Relaxed structures: Fm-3m KF(100) on P2/c GdTaO4(001)

2 cells of KF(100) on 1 of GdTaO4(001), with [010] along [100]; the film is strained by +3.5% and −2.6% in the plane and +0.2% along its normal. The learned potential PET-MAD placed the film on the substrate, for up to three pairs of terminations. DFT then relaxed up to 6 Å on each side of the interface, with the rest of the substrate held and the rest of the film rigid, and the same atoms of each slab alone.

The interface (14 F, 7 Gd, 14 K, 28 O and 7 Ta atoms), relaxed in r2SCAN+rVV10:
70
Lattice="5.141 0 0 0 5.4617 0 0 0 50.4" pbc="T T F"
O 0.25 2.74 7.206
O 3.376 5.14 7.389
Gd 1.882 1.294 8.305
Ta 4.482 3.945 8.253
O 0.667 5.08 9.002
O 3.162 2.975 9.343
O 0.49 2.45 9.809
O 3.096 0.409 10.073
Ta 4.282 1.624 10.897
Gd 1.693 4.163 10.887
O 0.291 0.396 11.696
O 2.929 2.407 12.112
O 0.17 3.023 12.315
O 2.782 5.005 12.738
Gd 1.393 1.283 13.52
Ta 3.963 3.785 13.52
O 0.004 5.005 14.303
O 2.629 3.068 14.798
O 4.988 2.394 14.888
O 2.472 0.457 15.383
Ta 3.654 1.676 16.165
Gd 1.083 4.179 16.165
O 4.835 0.457 16.948
O 2.32 2.394 17.443
O 4.678 3.068 17.532
O 2.163 5.005 18.027
Gd 0.774 1.283 18.81
Ta 3.344 3.785 18.81
O 4.526 5.005 19.593
O 2.009 3.036 20.028
O 4.387 2.397 20.24
O 1.875 0.418 20.67
Ta 3.045 1.632 21.462
Gd 0.479 4.172 21.463
O 4.124 0.359 22.346
O 1.736 2.5 22.563
O 4.21 2.965 22.965
O 1.474 5.096 23.419
Ta 2.876 3.957 24.008
Gd 0.281 1.327 24.191
O 3.975 5.055 24.987
O 2.121 2.735 25.13
F 0.169 1.448 26.461
K 0.204 4.095 27.136
K 2.796 1.341 27.242
F 2.754 4.196 27.655
K 0.204 1.382 30.01
F 2.775 1.393 29.995
F 0.198 4.111 29.989
K 2.77 4.115 30.078
F 0.199 1.39 32.661
K 2.769 1.39 32.661
K 0.199 4.121 32.661
F 2.769 4.121 32.661
K 0.199 1.39 35.304
F 2.769 1.39 35.304
F 0.199 4.121 35.304
K 2.769 4.121 35.304
F 0.199 1.39 37.946
K 2.769 1.39 37.946
K 0.199 4.121 37.946
F 2.769 4.121 37.946
K 0.207 1.398 40.591
F 2.773 1.391 40.601
F 0.203 4.122 40.601
K 2.777 4.129 40.591
F 0.197 1.387 43.213
K 2.768 1.39 43.235
K 0.198 4.121 43.235
F 2.767 4.118 43.213

The strained slab of Fm-3m KF(100) alone (14 F and 14 K atoms), relaxed in r2SCAN+rVV10:
28
Lattice="5.141 0 0 0 5.4617 0 0 0 30.24" pbc="T T F"
F 0.211 1.377 7.207
K 2.782 1.377 7.189
K 0.212 4.108 7.189
F 2.782 4.107 7.207
K 0.212 1.377 9.836
F 2.782 1.377 9.829
F 0.211 4.108 9.829
K 2.783 4.108 9.836
F 0.212 1.377 12.478
K 2.783 1.377 12.478
K 0.212 4.108 12.478
F 2.783 4.108 12.478
K 0.212 1.377 15.12
F 2.783 1.377 15.12
F 0.212 4.108 15.12
K 2.783 4.108 15.12
F 0.212 1.377 17.763
K 2.783 1.377 17.763
K 0.212 4.108 17.763
F 2.783 4.108 17.763
K 0.221 1.385 20.407
F 2.787 1.378 20.417
F 0.217 4.109 20.417
K 2.791 4.116 20.407
F 0.211 1.374 23.029
F 2.781 4.105 23.029
K 2.782 1.377 23.051
K 0.212 4.108 23.051
